Relaxed surfaces of Mg2AgAl (Fm-3m)

Miller indices refer to the conventional cell with roughly a = 6.7 Å. A slab's termination, or an adsorbate's site, needn't be the most stable one. Unless it was free, the lattice is the bulk crystal's, which may come from another functional.

A (110) slab (7 Ag, 7 Al and 14 Mg atoms), relaxed in r2SCAN with the first 12 atoms held:
28
Lattice="4.7218 0 0 0 6.6776 0 0 0 28.5653" pbc="T T F"
Ag 0 0 11.922
Mg 2.361 1.669 11.922
Al 0 3.339 11.922
Mg 2.361 5.008 11.922
Al 2.361 0 14.283
Mg 0 1.669 14.283
Ag 2.361 3.339 14.283
Mg 0 5.008 14.283
Ag 0 0 16.644
Mg 2.361 1.669 16.644
Al 0 3.339 16.644
Mg 2.361 5.008 16.644
Mg 2.361 1.694 7.072
Al 0 3.339 7.114
Mg 2.361 4.984 7.072
Ag 0 0 7.406
Al 2.361 0 9.453
Ag 2.361 3.339 9.546
Mg 0 1.704 9.58
Mg 0 4.974 9.58
Mg 0 1.704 18.985
Ag 2.361 3.339 19.019
Mg 0 4.974 18.985
Al 2.361 0 19.112
Ag 0 0 21.159
Mg 2.361 1.694 21.494
Al 0 3.339 21.451
Mg 2.361 4.984 21.494

A (331) slab (14 Ag, 14 Al and 28 Mg atoms), relaxed in r2SCAN with the first 22 atoms held:
56
Lattice="9.4435 0 0 2.3609 10.2908 0 0 0 25.1236" pbc="T T F"
Mg 2.361 5.958 10.647
Mg 7.083 5.958 10.647
Al 4.722 4.333 11.03
Al 9.444 4.333 11.03
Mg 2.361 2.708 11.413
Mg 7.083 2.708 11.413
Ag 4.722 1.083 11.796
Ag 9.444 1.083 11.796
Mg 4.722 9.749 12.179
Mg 9.444 9.749 12.179
Al 2.361 8.124 12.562
Al 7.083 8.124 12.562
Mg 4.722 6.499 12.945
Mg 9.444 6.499 12.945
Ag 2.361 4.875 13.328
Ag 7.083 4.875 13.328
Mg 4.722 3.25 13.711
Mg 9.444 3.25 13.711
Al 2.361 1.625 14.094
Al 7.083 1.625 14.094
Mg 0 0 14.477
Mg 4.722 0 14.477
Mg 8.896 8.449 7.537
Ag 11.392 9.954 7.646
Mg 4.484 8.521 7.697
Al 6.662 6.727 7.901
Al 1.953 7.191 7.925
Mg 4.203 5.347 8.191
Mg 9.233 5.418 8.32
Ag 6.687 4.064 8.802
Mg 8.998 2.284 8.933
Ag 2.024 3.645 8.907
Al 2.022 0.824 9.028
Mg 4.598 2.152 9.063
Al 6.949 0.38 9.335
Mg 6.818 9.258 9.763
Mg 2.441 9.183 10.066
Ag 4.758 7.403 10.348
Ag 9.47 7.643 10.295
Ag 9.417 8.606 14.829
Ag 4.685 8.846 14.776
Mg 7.002 7.066 15.057
Mg 2.625 6.991 15.36
Al 9.577 5.578 15.789
Mg 2.485 3.806 16.06
Al 5.061 5.134 16.095
Ag 5.058 2.312 16.217
Mg 7.528 3.674 16.191
Ag 9.84 1.893 16.322
Mg 7.294 0.54 16.803
Mg 2.879 0.611 16.932
Al 7.49 9.057 17.198
Al 2.782 9.522 17.223
Mg 4.96 7.727 17.426
Ag 7.495 6.295 17.478
Mg 9.991 7.8 17.587

A (111) slab (8 Ag, 8 Al and 16 Mg atoms), relaxed in r2SCAN with the first 14 atoms held:
32
Lattice="4.7218 0 0 0 8.1783 0 0 0 29.8212" pbc="T T F"
Mg 2.361 1.363 12.019
Mg 0 5.452 12.019
Al 0 0 12.983
Al 2.361 4.089 12.983
Mg 0 2.726 13.947
Mg 2.361 6.815 13.947
Ag 2.361 1.363 14.911
Ag 0 5.452 14.911
Mg 0 0 15.874
Mg 2.361 4.089 15.874
Al 0 2.726 16.838
Al 2.361 6.815 16.838
Mg 2.361 1.363 17.802
Mg 0 5.452 17.802
Ag 0 7.987 7.686
Mg 2.361 6.416 7.881
Mg 0 2.633 8.319
Al 2.361 1 8.615
Al 0 5.469 9.096
Mg 2.361 3.873 9.942
Mg 0 0.064 10.267
Ag 2.361 6.686 10.818
Ag 0 2.788 11.232
Ag 2.361 4.027 18.589
Ag 0 0.129 19.003
Mg 2.361 6.751 19.555
Mg 0 2.942 19.88
Al 2.361 1.347 20.725
Al 0 5.815 21.206
Mg 2.361 4.183 21.503
Mg 0 0.4 21.94
Ag 2.361 7.007 22.136

A (211) slab (8 Ag, 8 Al and 16 Mg atoms), relaxed in r2SCAN with the first 16 atoms held:
32
Lattice="4.7218 0 0 0 11.5659 0 0 0 23.9414" pbc="T T F"
Al 2.361 1.928 9.926
Mg 2.361 4.819 9.926
Ag 2.361 7.711 9.926
Mg 2.361 10.602 9.926
Mg 0 0.964 11.289
Ag 0 3.855 11.289
Mg 0 6.747 11.289
Al 0 9.638 11.289
Ag 2.361 0 12.652
Mg 2.361 2.891 12.652
Al 2.361 5.783 12.652
Mg 2.361 8.674 12.652
Al 0 1.928 14.015
Mg 0 4.819 14.015
Ag 0 7.711 14.015
Mg 0 10.602 14.015
Mg 2.361 0.607 7.222
Mg 2.361 6.472 7.183
Al 2.361 9.326 7.375
Ag 2.361 3.567 7.598
Al 0 5.038 8.03
Ag 0 10.763 8.071
Mg 0 2.177 8.286
Mg 0 8.013 8.427
Mg 2.361 7.408 15.514
Mg 2.361 1.679 15.655
Ag 2.361 4.658 15.871
Al 2.361 10.383 15.911
Ag 0 0.288 16.343
Al 0 6.095 16.567
Mg 0 3.248 16.72
Mg 0 8.95 16.758

A (110) slab (4 Ag, 4 Al and 8 Mg atoms), relaxed in RPBE with the first 8 atoms held:
16
Lattice="4.8197 0 0 0 6.8162 0 0 0 21.6296" pbc="T T F"
Al 2.41 0 9.61
Mg 0 1.704 9.61
Ag 2.41 3.408 9.61
Mg 0 5.112 9.61
Ag 0 0 12.02
Mg 2.41 1.704 12.02
Al 0 3.408 12.02
Mg 2.41 5.112 12.02
Mg 2.41 1.725 7.132
Al 0 3.408 7.125
Mg 2.41 5.091 7.132
Ag 0 0 7.311
Ag 2.41 3.408 14.319
Al 2.41 0 14.504
Mg 0 1.683 14.498
Mg 0 5.133 14.498

A (110) slab (4 Ag, 4 Al and 8 Mg atoms), relaxed in RPBE with the first 8 atoms held:
16
Lattice="4.8197 0 0 0 6.8162 0 0 0 21.6296" pbc="T T F"
Mg 2.41 1.725 5.882
Al 0 3.408 5.875
Mg 2.41 5.091 5.882
Ag 0 0 6.061
Al 2.41 0 8.36
Mg 0 1.704 8.36
Ag 2.41 3.408 8.36
Mg 0 5.112 8.36
Ag 0 0 10.805
Mg 2.41 1.674 10.773
Mg 2.41 5.143 10.773
Al 0 3.408 10.877
Ag 2.41 3.408 13.043
Al 2.41 0 13.278
Mg 0 1.672 13.307
Mg 0 5.144 13.307

A (110) slab with H added as an adsorbate (8 Ag, 8 Al, 1 H and 16 Mg atoms), relaxed in RPBE with the first 16 atoms held:
33
Lattice="4.8197 6.8162 0 -4.8197 6.8162 0 0 0 21.6296" pbc="T T F"
Al 0 3.408 5.875
Mg -2.41 5.091 5.882
Mg 2.41 5.091 5.882
Mg -2.41 8.541 5.882
Mg 2.41 8.541 5.882
Al 0 10.224 5.875
Ag 0 0 6.061
Ag 0 6.816 6.061
Mg 0 1.704 8.36
Ag -2.41 3.408 8.36
Ag 2.41 3.408 8.36
Mg 0 5.112 8.36
Al -2.41 6.816 8.36
Al 2.41 6.816 8.36
Mg 0 8.52 8.36
Mg 0 11.928 8.36
Mg -2.828 5.145 10.785
Mg 1.974 5.134 10.774
Ag -0.512 6.816 10.781
Ag 4.279 6.816 10.78
Mg -2.828 8.487 10.785
Mg 1.974 8.498 10.774
Al -0.433 3.393 10.861
Al -0.433 10.239 10.861
Ag -2.378 3.434 13.031
Ag -2.378 10.199 13.031
Al -2.464 6.816 13.235
Al 2.455 6.816 13.23
Mg -0.014 1.692 13.348
Mg 0.035 5.13 13.308
Mg 0.035 8.502 13.308
Mg -0.014 11.94 13.348
H -0.996 6.816 14.18

A (110) slab with H added as an adsorbate (8 Ag, 8 Al, 1 H and 16 Mg atoms), relaxed in RPBE with the first 16 atoms held:
33
Lattice="4.8197 6.8162 0 -4.8197 6.8162 0 0 0 21.6296" pbc="T T F"
Al 0 3.408 5.875
Mg -2.41 5.091 5.882
Mg 2.41 5.091 5.882
Mg -2.41 8.541 5.882
Mg 2.41 8.541 5.882
Al 0 10.224 5.875
Ag 0 0 6.061
Ag 0 6.816 6.061
Mg 0 1.704 8.36
Ag -2.41 3.408 8.36
Ag 2.41 3.408 8.36
Mg 0 5.112 8.36
Al -2.41 6.816 8.36
Al 2.41 6.816 8.36
Mg 0 8.52 8.36
Mg 0 11.928 8.36
Mg -2.833 5.088 10.729
Mg 1.987 8.544 10.729
Mg 2.061 5.204 10.813
Ag -0.457 6.712 10.766
Ag 4.362 6.921 10.766
Mg -2.759 8.428 10.813
Al -0.369 3.408 10.91
Al -0.45 10.224 10.874
Ag -2.288 3.408 13.019
Ag -2.214 10.224 13.053
Al -2.227 6.522 13.221
Al 2.593 7.11 13.221
Mg 0.027 8.415 13.284
Mg 0.027 12.034 13.284
Mg 0.273 1.7 13.428
Mg 0.273 5.116 13.428
H 1.158 3.408 14.263

A (110) slab with H added as an adsorbate (8 Ag, 8 Al, 1 H and 16 Mg atoms), relaxed in RPBE with the first 16 atoms held:
33
Lattice="4.8197 6.8162 0 -4.8197 6.8162 0 0 0 21.6296" pbc="T T F"
Al 0 3.408 5.875
Mg -2.41 5.091 5.882
Mg 2.41 5.091 5.882
Mg -2.41 8.541 5.882
Mg 2.41 8.541 5.882
Al 0 10.224 5.875
Ag 0 0 6.061
Ag 0 6.816 6.061
Mg 0 1.704 8.36
Ag -2.41 3.408 8.36
Ag 2.41 3.408 8.36
Mg 0 5.112 8.36
Al -2.41 6.816 8.36
Al 2.41 6.816 8.36
Mg 0 8.52 8.36
Mg 0 11.928 8.36
Al 0 3.408 10.796
Mg 2.41 5.135 10.779
Mg -2.41 5.153 10.788
Ag 0.021 6.816 10.798
Ag 4.799 6.816 10.798
Mg -2.41 8.479 10.788
Mg 2.41 8.498 10.779
Al 0 10.224 10.796
Ag -2.41 3.456 13.029
Ag -2.41 10.176 13.029
Mg -0.047 1.724 13.245
Mg 0.047 5.092 13.245
Mg 0.047 8.54 13.245
Mg -0.047 11.908 13.245
Al -2.41 6.816 13.279
Al 2.41 6.816 13.313
H -2.41 6.816 14.914

A (110) slab (8 Ag, 8 Al and 16 Mg atoms), relaxed in RPBE with the first 16 atoms held:
32
Lattice="4.8197 6.8162 0 -4.8197 6.8162 0 0 0 21.6296" pbc="T T F"
Al 0 3.408 5.875
Mg -2.41 5.091 5.882
Mg 2.41 5.091 5.882
Mg -2.41 8.541 5.882
Mg 2.41 8.541 5.882
Al 0 10.224 5.875
Ag 0 0 6.061
Ag 0 6.816 6.061
Mg 0 1.704 8.36
Ag -2.41 3.408 8.36
Ag 2.41 3.408 8.36
Mg 0 5.112 8.36
Al -2.41 6.816 8.36
Al 2.41 6.816 8.36
Mg 0 8.52 8.36
Mg 0 11.928 8.36
Mg -2.813 5.145 10.784
Mg 2.003 5.141 10.781
Ag -0.479 6.816 10.788
Ag 4.33 6.816 10.784
Mg -2.813 8.488 10.784
Mg 2.003 8.492 10.781
Al -0.423 3.402 10.863
Al -0.423 10.231 10.863
Ag -2.367 3.406 13.017
Ag -2.367 10.226 13.017
Mg 0.019 1.672 13.334
Mg 0.021 5.139 13.33
Al -2.381 6.816 13.257
Al 2.444 6.816 13.257
Mg 0.021 8.494 13.33
Mg 0.019 11.96 13.334
